Relaxed surfaces of Cl4Cu7S3 (P3m1)

Miller indices refer to the conventional cell with roughly a = 3.7 Å, c = 21.9 Å. A slab's termination, or an adsorbate's site, needn't be the most stable one. Unless it was free, the lattice is the bulk crystal's, which may come from another functional.

A (0001) slab (Cl4Cu7S3), relaxed in r2SCAN with the first 7 atoms held:
14
Lattice="3.7145 0 0 -1.8573 3.2169 0 0 0 33.6506" pbc="T T F"
Cu 1.857 1.072 12.716
S 0 2.145 13.393
Cu 0 2.145 15.588
Cl 1.857 1.072 16.553
Cu 1.857 1.072 19.107
S 0 0 19.646
Cu 0 0 21.84
Cl 0 2.145 7.192
Cu 1.857 1.072 8.057
S 1.857 1.072 10.275
Cu 0 2.145 10.962
Cl 0 2.145 22.88
Cu 0 2.145 25.26
Cl 0 0 25.98

A (0001) slab (Cl4Cu7S3), relaxed in r2SCAN with the first 6 atoms held:
14
Lattice="3.7145 0 0 -1.8573 3.2169 0 0 0 32.8975" pbc="T T F"
S 1.857 1.072 13.316
Cu 0 2.145 13.981
Cu 1.857 1.072 15.783
S 0 2.145 16.46
Cu 0 2.145 18.655
Cl 1.857 1.072 19.62
Cl 0 0 7.042
Cu 0 2.145 7.737
Cl 0 2.145 10.127
Cu 1.857 1.072 11.127
Cu 1.857 1.072 22.172
S 0 0 22.71
Cu 0 0 24.911
Cl 0 2.145 25.816
